Relaxed point defects in W2Te2SSe (P21/c)

Each is one defect in a periodic cell, named by the atoms that it adds and removes. Nearby atoms may have rearranged, and its site needn't be the most stable one. Unless it was free, the lattice is the bulk crystal's, which may come from another functional.

W in place of one S atom (S15Se16Te32W33, charge +2), relaxed in r2SCAN+rVV10:
96
Lattice="-6.7623 11.6135 -0.0109 -6.7623 -11.6135 -0.0109 -3.3673 0 13.8159" pbc="T T T"
Te -10.124 1.3 1.446
Te -6.757 -10.314 1.518
Te -10.154 -4.598 1.46
Te -6.727 -4.63 1.498
Te -3.395 -4.632 1.459
Te -6.726 1.205 1.513
Te -3.395 1.205 1.466
Te -6.731 7.013 1.525
W -5.003 -7.484 1.735
Se -8.494 -7.517 1.844
Se -8.453 -1.699 1.808
Se -1.679 -1.701 1.82
S -11.819 -1.682 1.94
S -5.054 -1.697 1.939
Se -8.398 4.098 1.857
S -5.055 4.101 1.979
W -8.525 -9.467 3.425
W -6.663 -6.644 3.38
W -10.186 -6.506 3.419
W -8.472 -3.673 3.388
W -11.793 -3.595 3.395
W -5.036 -3.598 3.387
W -6.712 -0.757 3.394
W -13.475 -0.718 3.383
W -10.176 -0.674 3.386
W -3.41 -0.717 3.4
W -8.436 2.139 3.425
W -5.033 2.184 3.417
W -11.786 2.286 3.415
W -10.193 5.031 3.417
W -6.693 5.063 3.435
W -8.483 7.943 3.396
S -10.143 -4.589 4.847
S -10.116 1.215 4.849
S -10.164 7.019 4.828
S -3.408 1.173 4.87
Se -6.737 -4.614 4.963
Se -13.541 1.222 4.988
Se -6.73 1.173 5.011
Se -6.751 7.027 5.004
Te -8.478 -7.517 5.312
Te -11.816 -1.659 5.321
Te -8.467 -1.696 5.262
Te -5.056 -1.697 5.342
Te -8.422 4.083 5.326
Te -8.449 9.924 5.269
Te -11.817 4.125 5.435
Te -5.048 4.098 5.379
Te -11.834 -4.12 8.432
Te -5.082 -4.124 8.447
Te -11.835 1.691 8.431
Te -5.08 1.691 8.435
Te -8.435 -9.927 8.476
Te -8.432 -4.122 8.493
Te -8.436 1.691 8.483
Te -8.437 7.493 8.486
Se -10.143 -7.009 8.78
Se -10.139 -1.203 8.77
Se -3.38 -1.206 8.777
Se -10.145 4.601 8.784
S -6.745 -7.008 8.939
S -13.508 -1.202 8.908
S -6.748 -1.203 8.921
S -6.747 4.605 8.927
W -8.418 -7.969 10.361
W -10.171 -5.057 10.374
W -6.73 -5.098 10.388
W -11.86 -2.192 10.359
W -8.416 -2.15 10.367
W -5.099 -2.194 10.371
W -13.487 0.707 10.356
W -10.17 0.748 10.364
W -6.727 0.706 10.368
W -3.413 0.748 10.366
W -11.864 3.603 10.374
W -5.101 3.605 10.375
W -8.415 3.652 10.369
W -6.725 6.515 10.374
W -10.176 6.554 10.372
W -8.416 9.464 10.362
S -11.839 -4.1 11.81
S -11.836 1.691 11.811
S -5.077 1.694 11.816
S -11.836 7.514 11.815
Se -15.212 1.691 11.934
Se -8.448 -4.097 11.962
Se -8.444 1.699 11.955
Se -8.446 7.511 11.955
Te -10.145 -7.038 12.248
Te -10.153 -1.215 12.245
Te -10.152 10.401 12.242
Te -13.514 -1.213 12.289
Te -6.748 -1.214 12.301
Te -13.535 4.573 12.308
Te -10.148 4.588 12.253
Te -6.753 4.591 12.305

W in place of one S atom (S15Se16Te32W33, charge -2), relaxed in r2SCAN+rVV10:
96
Lattice="-6.7623 11.6135 -0.0109 -6.7623 -11.6135 -0.0109 -3.3673 0 13.8159" pbc="T T T"
Te -3.346 -4.657 1.411
Te -6.765 -10.307 1.537
Te -6.748 -4.682 1.469
Te -10.171 -4.643 1.508
Te -3.401 1.164 1.515
Te -10.118 1.288 1.454
Te -6.743 1.169 1.568
Te -6.719 6.979 1.581
Se -8.611 -7.567 1.797
Se -8.46 -1.759 1.821
Se -1.67 -1.731 1.826
Se -8.332 4.066 1.84
S -5.054 -1.737 1.935
S -11.816 -1.694 1.966
S -5.068 4.059 2.012
W -5.07 -6.819 2.195
W -11.764 2.278 3.327
W -8.556 -9.445 3.447
W -8.507 -3.724 3.429
W -11.789 -3.616 3.432
W -5.001 -3.646 3.353
W -6.715 -0.828 3.405
W -3.414 -0.775 3.415
W -13.492 -0.727 3.391
W -10.156 -0.691 3.396
W -8.453 2.151 3.447
W -8.46 7.936 3.431
W -7.065 -6.674 3.509
W -10.214 -6.559 3.47
W -5.038 2.145 3.461
W -6.687 5.008 3.486
W -9.853 5.093 3.539
S -10.175 1.228 4.833
S -10.166 -4.622 4.901
S -3.407 1.118 4.894
Se -13.483 1.256 4.947
S -10.118 7.041 4.889
Se -6.756 -4.638 4.988
Se -6.755 1.116 5.021
Se -6.737 7.006 5.043
Te -11.817 4.187 5.233
Te -5.059 -1.773 5.334
Te -11.819 -1.651 5.325
Te -8.479 -1.735 5.28
Te -8.433 9.92 5.292
Te -5.065 4.056 5.422
Te -8.604 -7.614 5.496
Te -8.345 4.008 5.482
Te -11.828 -4.104 8.422
Te -5.078 -4.11 8.435
Te -11.832 1.706 8.408
Te -5.075 1.697 8.431
Te -8.43 -9.912 8.489
Te -8.43 -4.115 8.493
Te -8.432 1.689 8.474
Te -8.43 7.514 8.469
Se -10.137 -6.995 8.787
Se -10.134 -1.196 8.769
Se -3.376 -1.188 8.776
Se -10.142 4.617 8.758
S -6.749 -6.998 8.918
S -13.503 -1.183 8.91
S -6.745 -1.194 8.922
S -6.741 4.618 8.918
W -11.862 3.623 10.349
W -8.408 -7.942 10.377
W -6.721 -5.101 10.383
W -10.173 -5.046 10.377
W -11.858 -2.183 10.359
W -5.092 -2.183 10.37
W -8.412 -2.144 10.369
W -13.477 0.726 10.359
W -6.727 0.718 10.368
W -10.168 0.76 10.358
W -3.414 0.761 10.375
W -5.098 3.617 10.369
W -8.415 3.66 10.351
W -6.724 6.532 10.364
W -10.167 6.571 10.355
W -8.412 9.475 10.359
S -11.843 -4.089 11.809
S -11.826 1.72 11.804
S -5.079 1.712 11.821
S -11.826 7.52 11.804
Se -15.206 1.709 11.943
Se -8.441 -4.099 11.97
Se -8.445 1.714 11.954
Se -8.444 7.522 11.953
Te -10.149 -1.201 12.249
Te -10.151 4.605 12.234
Te -10.147 10.412 12.248
Te -10.152 -7.015 12.268
Te -13.511 -1.198 12.292
Te -6.746 -1.204 12.305
Te -13.511 4.596 12.322
Te -6.755 4.604 12.291

W in place of one S atom (S15Se16Te32W33, charge +1, atomic moments summing to 0.9 μB), loosely relaxed in r2SCAN+rVV10:
96
Lattice="-6.7623 11.6135 -0.0109 -6.7623 -11.6135 -0.0109 -3.3673 0 13.8159" pbc="T T T"
Te -6.755 -10.296 1.541
Te -10.157 -4.581 1.483
Te -6.732 -4.625 1.516
Te -3.407 -4.641 1.475
Te -6.723 1.209 1.537
Te -3.395 1.212 1.486
Te -10.121 1.313 1.472
Te -6.737 7.024 1.547
W -5.018 -7.559 1.737
Se -8.454 -1.693 1.828
Se -1.681 -1.696 1.839
Se -8.495 -7.495 1.853
Se -8.399 4.109 1.867
S -11.82 -1.665 1.963
S -5.057 -1.711 1.962
S -5.056 4.116 1.997
W -8.529 -9.448 3.437
W -6.693 -6.609 3.405
W -10.187 -6.494 3.44
W -8.479 -3.664 3.41
W -11.797 -3.581 3.413
W -5.036 -3.614 3.415
W -6.713 -0.758 3.414
W -13.479 -0.704 3.404
W -10.171 -0.663 3.41
W -3.412 -0.713 3.417
W -8.429 2.154 3.442
W -5.031 2.194 3.433
W -10.175 5.05 3.435
W -8.49 7.945 3.413
W -11.781 2.256 3.462
W -6.7 5.069 3.454
S -10.151 -4.577 4.867
S -10.097 1.22 4.883
S -3.406 1.182 4.883
S -10.155 7.011 4.864
Se -6.752 -4.614 5.005
Se -13.56 1.23 5.016
Se -6.726 1.179 5.025
Se -6.754 7.035 5.02
Te -8.477 -7.5 5.325
Te -8.466 -1.693 5.284
Te -11.819 -1.646 5.341
Te -8.424 4.096 5.341
Te -8.454 9.925 5.282
Te -5.055 -1.708 5.356
Te -11.815 4.143 5.422
Te -5.051 4.113 5.391
Te -11.832 -4.126 8.41
Te -5.079 -4.129 8.425
Te -11.834 1.684 8.407
Te -5.076 1.684 8.417
Te -8.434 -9.932 8.459
Te -8.432 -4.127 8.472
Te -8.432 1.684 8.463
Te -8.435 7.49 8.465
Se -10.141 -7.016 8.763
Se -10.137 -1.21 8.751
Se -3.379 -1.212 8.76
Se -10.14 4.596 8.762
S -6.745 -7.015 8.916
S -13.507 -1.21 8.888
S -6.746 -1.21 8.902
S -6.745 4.599 8.907
W -8.414 -7.973 10.345
W -11.859 -2.2 10.34
W -8.413 -2.157 10.349
W -13.484 0.7 10.335
W -10.17 0.743 10.343
W -6.725 0.7 10.35
W -11.861 3.597 10.349
W -8.412 3.647 10.349
W -8.414 9.458 10.345
W -10.17 -5.063 10.355
W -6.727 -5.106 10.365
W -5.098 -2.201 10.352
W -3.412 0.742 10.35
W -5.1 3.6 10.358
W -6.723 6.509 10.354
W -10.173 6.55 10.35
S -11.839 -4.107 11.791
S -11.834 1.687 11.79
S -5.076 1.689 11.8
S -11.835 7.505 11.794
Se -8.445 -4.106 11.944
Se -15.208 1.684 11.916
Se -8.443 1.693 11.936
Se -8.444 7.505 11.936
Te -10.145 -7.043 12.231
Te -10.152 -1.22 12.226
Te -10.148 4.584 12.231
Te -10.152 10.395 12.226
Te -13.511 -1.219 12.272
Te -6.747 -1.221 12.285
Te -13.524 4.568 12.286
Te -6.752 4.587 12.288

W in place of one S atom (S15Se16Te32W33, charge -1, atomic moments summing to 0.7 μB), relaxed in r2SCAN+rVV10:
96
Lattice="-6.7623 11.6135 -0.0109 -6.7623 -11.6135 -0.0109 -3.3673 0 13.8159" pbc="T T T"
Te -3.333 -4.653 1.44
Te -6.768 -10.305 1.538
Te -6.756 -4.678 1.506
Te -10.177 -4.64 1.508
Te -3.405 1.164 1.515
Te -10.118 1.291 1.456
Te -6.739 1.168 1.569
Te -6.712 6.982 1.58
Se -8.617 -7.567 1.793
Se -8.461 -1.753 1.82
Se -1.668 -1.722 1.827
Se -8.325 4.068 1.836
S -5.054 -1.741 1.936
S -11.816 -1.689 1.967
S -5.068 4.059 2.012
W -5.071 -6.856 2.187
W -11.766 2.274 3.334
W -8.559 -9.445 3.446
W -8.506 -3.719 3.426
W -11.789 -3.61 3.431
W -4.998 -3.639 3.37
W -6.713 -0.829 3.407
W -3.416 -0.772 3.416
W -13.49 -0.722 3.393
W -10.156 -0.687 3.397
W -8.449 2.152 3.445
W -8.456 7.94 3.427
W -7.081 -6.67 3.51
W -10.215 -6.56 3.473
W -5.038 2.145 3.461
W -6.685 5.009 3.486
W -9.838 5.102 3.536
S -10.173 1.23 4.833
S -10.165 -4.619 4.896
S -3.408 1.12 4.895
S -10.11 7.043 4.895
Se -6.757 -4.637 4.995
Se -6.755 1.117 5.021
Se -13.486 1.26 4.95
Se -6.736 7.011 5.04
Te -11.813 4.198 5.217
Te -5.057 -1.769 5.341
Te -8.478 -1.731 5.279
Te -11.817 -1.647 5.326
Te -8.433 9.924 5.29
Te -5.066 4.055 5.424
Te -8.603 -7.611 5.491
Te -8.347 4.012 5.476
Te -11.83 -4.106 8.424
Te -5.08 -4.111 8.436
Te -11.835 1.702 8.411
Te -5.075 1.695 8.435
Te -8.431 -9.921 8.485
Te -8.433 -4.113 8.489
Te -8.433 1.688 8.478
Te -8.431 7.51 8.473
Se -10.142 -6.997 8.783
Se -10.135 -1.195 8.769
Se -3.378 -1.191 8.777
Se -10.143 4.615 8.758
S -6.749 -6.999 8.921
S -13.504 -1.188 8.908
S -6.746 -1.194 8.92
S -6.742 4.617 8.917
W -8.413 -7.952 10.367
W -6.723 -5.094 10.377
W -10.172 -5.046 10.374
W -11.858 -2.183 10.359
W -5.095 -2.184 10.368
W -8.412 -2.144 10.368
W -13.479 0.72 10.358
W -6.725 0.716 10.369
W -10.17 0.76 10.358
W -3.411 0.759 10.375
W -11.859 3.619 10.352
W -5.101 3.616 10.371
W -8.416 3.663 10.351
W -6.725 6.529 10.364
W -10.167 6.568 10.355
W -8.412 9.475 10.359
S -11.842 -4.091 11.809
S -11.829 1.715 11.803
S -5.077 1.71 11.819
S -11.828 7.519 11.804
Se -15.204 1.706 11.943
Se -8.441 -4.097 11.966
Se -8.445 1.714 11.951
Se -8.443 7.522 11.951
Te -10.15 -1.202 12.246
Te -10.147 4.604 12.234
Te -10.148 10.41 12.246
Te -10.152 -7.023 12.254
Te -13.51 -1.203 12.291
Te -6.745 -1.206 12.303
Te -13.51 4.589 12.3
Te -6.758 4.603 12.292

W in place of one Se atom (S16Se15Te32W33, charge -2), relaxed in r2SCAN+rVV10:
96
Lattice="-6.7623 11.6135 -0.0109 -6.7623 -11.6135 -0.0109 -3.3673 0 13.8159" pbc="T T T"
Te -3.416 -4.662 1.392
Te -10.163 1.333 1.43
Te -6.746 -10.429 1.541
Te -10.125 -4.625 1.481
Te -6.775 -4.615 1.548
Te -3.369 1.181 1.487
Te -6.735 1.345 1.513
Te -6.751 6.922 1.455
Se -8.441 -7.543 1.829
Se -8.457 -1.667 1.798
Se -1.693 -1.727 1.766
S -11.818 -1.749 1.932
S -5.076 -1.721 1.937
S -4.899 4.064 1.936
S -5.178 -7.521 1.984
W -8.44 4.787 2.161
W -8.517 2.296 3.316
W -8.524 7.942 3.323
W -8.478 -9.494 3.427
W -10.105 -6.538 3.446
W -11.778 -3.671 3.399
W -8.491 -3.636 3.406
W -5.066 -3.633 3.413
W -13.503 -0.816 3.368
W -3.397 -0.764 3.384
W -10.189 -0.666 3.363
W -6.721 -0.704 3.372
W -11.833 2.203 3.419
W -4.96 2.218 3.432
W -6.789 -6.576 3.46
W -6.442 4.928 3.487
W -10.431 5.094 3.515
S -10.124 1.247 4.806
S -10.13 -4.604 4.873
S -3.364 1.128 4.867
Se -6.795 1.277 4.934
S -10.181 7.051 4.863
Se -6.787 -4.587 5.023
Se -13.522 1.129 4.985
Se -6.768 6.981 4.957
Te -8.469 -1.626 5.241
Te -8.475 4.195 5.228
Te -11.807 -1.72 5.297
Te -5.091 -1.679 5.317
Te -8.466 9.855 5.257
Te -8.458 -7.551 5.35
Te -11.94 4.032 5.484
Te -4.92 4.024 5.509
Te -11.832 -4.117 8.408
Te -5.069 -4.129 8.445
Te -11.829 1.688 8.426
Te -5.069 1.676 8.419
Te -8.429 -9.928 8.473
Te -8.423 -4.117 8.479
Te -8.423 1.694 8.467
Te -8.432 7.488 8.481
Se -10.125 -7.01 8.774
Se -10.131 -1.2 8.766
Se -3.372 -1.211 8.778
Se -10.134 4.598 8.771
S -6.736 -7.012 8.933
S -13.503 -1.201 8.902
S -6.738 -1.208 8.916
S -6.742 4.603 8.913
W -8.403 -7.972 10.365
W -10.17 -5.052 10.357
W -6.721 -5.107 10.383
W -11.854 -2.196 10.351
W -8.409 -2.152 10.362
W -5.093 -2.2 10.372
W -13.487 0.706 10.356
W -6.712 0.703 10.363
W -3.409 0.746 10.365
W -10.16 0.753 10.36
W -11.85 3.612 10.369
W -5.092 3.6 10.357
W -8.409 3.651 10.359
W -10.165 6.541 10.375
W -6.716 6.514 10.363
W -8.404 9.458 10.361
S -11.832 -4.103 11.805
S -11.831 1.694 11.803
S -5.067 1.698 11.816
S -11.83 7.502 11.817
Se -15.21 1.694 11.942
Se -8.429 1.7 11.95
Se -8.45 -4.103 11.952
Se -8.431 7.506 11.952
Te -10.148 -7.026 12.235
Te -10.148 -1.21 12.244
Te -10.145 10.398 12.243
Te -13.505 -1.215 12.29
Te -6.744 -1.215 12.303
Te -13.501 4.578 12.32
Te -10.147 4.58 12.276
Te -6.74 4.591 12.295

W in place of one Se atom (S16Se15Te32W33, charge +1, atomic moments summing to 0.9 μB), loosely relaxed in r2SCAN+rVV10:
96
Lattice="-6.7623 11.6135 -0.0109 -6.7623 -11.6135 -0.0109 -3.3673 0 13.8159" pbc="T T T"
Te -6.757 -10.394 1.531
Te -3.342 -4.676 1.471
Te -10.134 -4.58 1.471
Te -6.746 -4.582 1.534
Te -3.37 1.218 1.483
Te -10.148 1.378 1.465
Te -6.74 1.381 1.534
Te -6.774 6.946 1.52
W -8.462 4.061 1.694
Se -8.449 -7.492 1.846
Se -1.689 -1.709 1.811
Se -8.449 -1.646 1.807
S -5.088 -7.492 2.025
S -11.817 -1.683 1.953
S -5.062 -1.689 1.968
S -5.023 4.126 2.02
W -8.481 -9.459 3.423
W -10.146 -6.484 3.438
W -6.745 -6.532 3.448
W -11.795 -3.617 3.389
W -8.479 -3.613 3.401
W -5.023 -3.626 3.406
W -13.497 -0.751 3.392
W -6.731 -0.682 3.396
W -3.395 -0.709 3.408
W -10.164 -0.642 3.39
W -11.844 2.211 3.434
W -4.979 2.216 3.445
W -10.114 5.023 3.436
W -6.79 4.971 3.419
W -8.484 7.959 3.4
W -8.491 2.287 3.474
S -10.142 6.999 4.847
S -10.142 -4.563 4.858
S -10.186 1.236 4.872
S -3.361 1.182 4.881
Se -6.757 -4.564 5.008
Se -13.542 1.182 5.01
Se -6.721 1.245 5.018
Se -6.756 6.998 4.984
Te -8.462 -7.498 5.329
Te -11.809 -1.683 5.31
Te -5.07 -1.679 5.32
Te -8.462 -1.628 5.268
Te -8.46 9.907 5.292
Te -11.85 4.11 5.381
Te -5.035 4.122 5.383
Te -8.463 4.152 5.439
Te -11.835 -4.133 8.414
Te -5.072 -4.136 8.436
Te -11.834 1.673 8.405
Te -5.071 1.681 8.422
Te -8.435 -9.931 8.471
Te -8.425 -4.133 8.48
Te -8.428 1.679 8.472
Te -8.436 7.48 8.478
Se -10.134 -7.023 8.77
Se -10.134 -1.218 8.755
Se -3.376 -1.218 8.768
Se -10.138 4.59 8.778
S -6.746 -7.022 8.923
S -13.507 -1.217 8.893
S -6.741 -1.216 8.908
S -6.747 4.591 8.92
W -11.858 -2.206 10.345
W -13.485 0.693 10.34
W -10.168 0.736 10.345
W -11.861 3.587 10.346
W -8.41 -7.978 10.365
W -10.168 -5.068 10.357
W -6.717 -5.114 10.375
W -8.409 -2.162 10.354
W -5.096 -2.208 10.362
W -6.718 0.694 10.356
W -3.409 0.736 10.359
W -8.412 3.635 10.366
W -5.096 3.597 10.363
W -10.172 6.543 10.368
W -6.723 6.502 10.364
W -8.411 9.451 10.353
S -11.833 -4.113 11.796
S -11.834 1.678 11.787
S -5.07 1.687 11.807
S -11.833 7.502 11.807
Se -8.443 -4.114 11.948
Se -15.207 1.677 11.931
Se -8.439 1.677 11.942
Se -8.439 7.501 11.949
Te -10.152 -7.034 12.239
Te -10.15 -1.224 12.231
Te -10.164 4.559 12.248
Te -10.148 10.387 12.232
Te -13.508 -1.222 12.278
Te -6.747 -1.225 12.291
Te -13.493 4.558 12.297
Te -6.744 4.581 12.298

W in place of one Se atom (S16Se15Te32W33, charge -1, atomic moments summing to 0.8 μB), relaxed in r2SCAN+rVV10:
96
Lattice="-6.7623 11.6135 -0.0109 -6.7623 -11.6135 -0.0109 -3.3673 0 13.8159" pbc="T T T"
Te -3.427 -4.659 1.422
Te -10.163 1.336 1.435
Te -6.748 -10.431 1.543
Te -10.121 -4.626 1.482
Te -6.782 -4.616 1.549
Te -3.365 1.18 1.489
Te -6.734 1.352 1.52
Te -6.744 6.924 1.489
Se -8.442 -7.545 1.831
Se -8.458 -1.664 1.8
Se -1.694 -1.732 1.767
S -11.819 -1.743 1.934
S -5.077 -1.713 1.941
S -4.896 4.063 1.938
S -5.181 -7.522 1.982
W -8.434 4.755 2.157
W -8.517 2.293 3.328
W -8.524 7.948 3.34
W -8.476 -9.497 3.429
W -10.103 -6.542 3.45
W -11.778 -3.667 3.397
W -8.491 -3.632 3.406
W -5.066 -3.63 3.408
W -13.506 -0.818 3.371
W -3.394 -0.763 3.388
W -10.189 -0.664 3.367
W -6.723 -0.699 3.375
W -11.834 2.202 3.419
W -4.954 2.216 3.434
W -6.79 -6.581 3.462
W -6.428 4.931 3.496
W -10.442 5.099 3.515
S -10.127 1.246 4.812
S -10.131 -4.601 4.871
S -3.36 1.127 4.871
Se -6.793 1.278 4.939
S -10.187 7.052 4.869
Se -6.787 -4.585 5.018
Se -13.521 1.128 4.988
Se -6.764 6.983 4.967
Te -8.469 -1.622 5.245
Te -8.474 4.206 5.218
Te -11.808 -1.717 5.296
Te -5.09 -1.676 5.316
Te -8.466 9.857 5.266
Te -8.457 -7.554 5.354
Te -11.936 4.035 5.477
Te -4.918 4.024 5.51
Te -11.833 -4.118 8.41
Te -5.07 -4.127 8.439
Te -11.83 1.681 8.421
Te -5.071 1.676 8.423
Te -8.429 -9.929 8.475
Te -8.425 -4.118 8.478
Te -8.425 1.691 8.467
Te -8.433 7.489 8.479
Se -10.126 -7.011 8.771
Se -10.132 -1.203 8.762
Se -3.373 -1.21 8.773
Se -10.133 4.6 8.769
S -6.74 -7.011 8.927
S -13.504 -1.203 8.9
S -6.739 -1.207 8.915
S -6.742 4.602 8.911
W -11.855 -2.195 10.349
W -8.406 -7.967 10.365
W -10.168 -5.055 10.355
W -6.72 -5.104 10.377
W -8.41 -2.152 10.359
W -5.093 -2.2 10.368
W -13.484 0.704 10.353
W -10.161 0.749 10.355
W -6.717 0.704 10.361
W -3.406 0.744 10.364
W -11.852 3.606 10.357
W -8.407 3.649 10.359
W -5.092 3.605 10.356
W -10.166 6.547 10.368
W -6.716 6.513 10.36
W -8.407 9.459 10.358
S -11.832 -4.104 11.8
S -11.829 1.694 11.8
S -5.068 1.699 11.809
S -11.831 7.505 11.812
Se -15.207 1.693 11.937
Se -8.432 1.697 11.948
Se -8.433 7.506 11.95
Se -8.448 -4.105 11.95
Te -10.15 -7.025 12.236
Te -10.148 -1.213 12.24
Te -10.144 10.396 12.239
Te -13.505 -1.217 12.287
Te -6.745 -1.216 12.297
Te -13.499 4.575 12.303
Te -10.147 4.575 12.255
Te -6.737 4.59 12.292

W in place of one Te atom (S16Se16Te31W33, charge -2), loosely relaxed in r2SCAN+rVV10:
96
Lattice="-6.7623 11.6135 -0.0109 -6.7623 -11.6135 -0.0109 -3.3673 0 13.8159" pbc="T T T"
Te -3.401 -4.557 1.461
Te -10.156 1.079 1.512
Te -6.766 7.036 1.51
Te -6.733 -10.43 1.598
Te -10.17 -4.693 1.551
Te -6.748 -4.687 1.612
Te -6.783 1.109 1.591
Te -3.423 1.189 1.555
Se -8.463 4.066 1.748
Se -8.456 -7.557 1.933
Se -8.468 -1.82 1.871
Se -1.704 -1.696 1.87
S -5.032 -7.586 2.01
S -11.869 -1.781 1.965
S -5.055 -1.755 1.966
S -5.099 4.029 2.006
W -10.219 -0.881 3.437
W -13.484 -0.795 3.449
W -10.115 5.128 3.379
W -6.792 5.069 3.38
W -8.499 7.944 3.416
W -8.494 -9.524 3.498
W -10.25 -6.596 3.49
W -6.659 -6.636 3.498
W -11.857 -3.666 3.452
W -8.5 -3.748 3.481
W -5.025 -3.636 3.458
W -6.714 -0.913 3.453
W -3.45 -0.752 3.461
W -11.764 2.114 3.465
W -5.08 2.134 3.487
W -8.525 2.468 3.721
S -10.205 -4.676 4.912
S -10.117 1.075 4.878
S -3.422 1.151 4.928
S -10.123 6.987 4.884
Se -6.828 1.106 5.032
Se -6.841 6.958 5.041
Se -6.732 -4.674 5.062
Se -13.503 1.156 5.058
W -8.499 4.193 5.162
Te -8.483 -1.777 5.333
Te -8.485 9.894 5.318
Te -8.472 -7.543 5.357
Te -11.862 -1.772 5.403
Te -5.06 -1.752 5.42
Te -11.617 4.037 5.411
Te -5.266 4.048 5.427
Te -11.821 -4.075 8.418
Te -5.054 -4.073 8.416
Te -11.817 1.737 8.408
Te -5.058 1.735 8.424
Te -8.414 -9.877 8.464
Te -8.419 -4.07 8.467
Te -8.419 1.757 8.459
Te -8.413 7.549 8.476
Se -10.128 -6.959 8.756
Se -10.122 -1.15 8.755
Se -3.359 -1.15 8.773
Se -10.097 4.658 8.76
S -6.731 -6.954 8.907
S -13.493 -1.148 8.898
S -6.734 -1.15 8.911
S -6.74 4.658 8.91
W -8.402 -7.915 10.347
W -11.845 -2.142 10.341
W -13.474 0.758 10.35
W -11.838 3.664 10.338
W -10.156 -5.01 10.356
W -6.707 -5.042 10.357
W -5.083 -2.153 10.353
W -8.403 -2.104 10.354
W -10.151 0.802 10.351
W -6.714 0.765 10.356
W -3.389 0.806 10.365
W -8.389 3.7 10.368
W -5.089 3.662 10.356
W -10.155 6.615 10.354
W -6.71 6.56 10.369
W -8.394 9.517 10.36
S -11.82 -4.049 11.801
S -11.818 1.757 11.792
S -5.061 1.753 11.807
S -11.822 7.562 11.802
Se -8.432 -4.055 11.948
Se -15.188 1.753 11.943
Se -8.431 1.745 11.959
Se -8.428 7.563 11.952
Te -10.14 -6.977 12.238
Te -10.139 -1.159 12.242
Te -10.136 4.646 12.236
Te -10.141 10.452 12.24
Te -13.493 -1.158 12.293
Te -6.732 -1.162 12.292
Te -13.498 4.641 12.272
Te -6.727 4.64 12.309

W in place of one Te atom (S16Se16Te31W33, charge +1, atomic moments summing to 0.8 μB), loosely relaxed in r2SCAN+rVV10:
96
Lattice="-6.7623 11.6135 -0.0109 -6.7623 -11.6135 -0.0109 -3.3673 0 13.8159" pbc="T T T"
Te -3.393 -4.579 1.499
Te -10.173 1.142 1.515
Te -6.771 7.035 1.539
Te -6.757 -10.422 1.61
Te -10.172 -4.678 1.569
Te -6.751 -4.682 1.626
Te -6.747 1.151 1.585
Te -3.393 1.191 1.566
Se -8.468 4.059 1.724
Se -8.465 -1.791 1.885
Se -1.703 -1.691 1.882
S -5.038 -7.571 2.046
Se -8.461 -7.542 1.954
S -11.841 -1.755 2.023
S -5.075 -1.745 2.03
S -5.089 4.033 2.042
W -6.834 5.029 3.423
W -10.073 5.076 3.433
W -8.499 7.957 3.437
W -8.493 -9.509 3.514
W -10.244 -6.578 3.514
W -6.672 -6.624 3.523
W -11.831 -3.667 3.473
W -8.498 -3.734 3.498
W -5.045 -3.653 3.479
W -13.494 -0.78 3.471
W -10.177 -0.789 3.466
W -6.75 -0.821 3.476
W -3.434 -0.74 3.485
W -11.78 2.132 3.481
W -5.076 2.131 3.499
W -8.499 2.163 3.467
S -10.191 -4.661 4.942
S -10.13 1.128 4.915
S -3.417 1.158 4.949
S -10.124 6.983 4.893
Se -6.834 6.963 5.048
Se -6.746 -4.663 5.089
Se -6.808 1.139 5.08
Se -13.51 1.163 5.078
W -8.448 4.05 5.068
Te -8.478 9.898 5.35
Te -8.475 -7.539 5.39
Te -8.479 -1.763 5.364
Te -11.841 -1.743 5.407
Te -5.077 -1.736 5.419
Te -11.649 4.05 5.444
Te -5.238 4.052 5.456
Te -11.825 -4.078 8.406
Te -5.056 -4.075 8.414
Te -11.822 1.734 8.401
Te -5.058 1.733 8.413
Te -8.42 -9.882 8.457
Te -8.423 -4.073 8.46
Te -8.42 1.76 8.452
Te -8.416 7.543 8.466
Se -10.131 -6.961 8.744
Se -10.126 -1.154 8.747
Se -10.102 4.657 8.748
Se -3.362 -1.155 8.758
S -6.731 -6.958 8.888
S -13.496 -1.154 8.884
S -6.735 -1.154 8.893
S -6.741 4.656 8.901
W -8.401 -7.914 10.331
W -10.159 -5.01 10.341
W -6.713 -5.05 10.342
W -11.85 -2.149 10.331
W -8.401 -2.106 10.338
W -5.085 -2.147 10.342
W -13.474 0.756 10.333
W -10.155 0.804 10.334
W -6.714 0.759 10.339
W -3.396 0.797 10.349
W -11.841 3.663 10.325
W -5.089 3.658 10.342
W -10.154 6.607 10.341
W -8.401 9.51 10.342
W -8.396 3.702 10.354
W -6.711 6.562 10.354
S -11.821 -4.056 11.788
S -5.064 1.748 11.791
S -11.821 1.754 11.778
S -11.825 7.558 11.781
Se -8.432 -4.058 11.933
Se -8.43 1.744 11.936
Se -15.194 1.75 11.919
Se -8.431 7.559 11.939
Te -10.138 -6.982 12.215
Te -10.142 -1.165 12.213
Te -10.14 4.642 12.219
Te -10.142 10.447 12.22
Te -13.497 -1.167 12.266
Te -6.737 -1.165 12.273
Te -13.501 4.638 12.255
Te -6.729 4.637 12.286
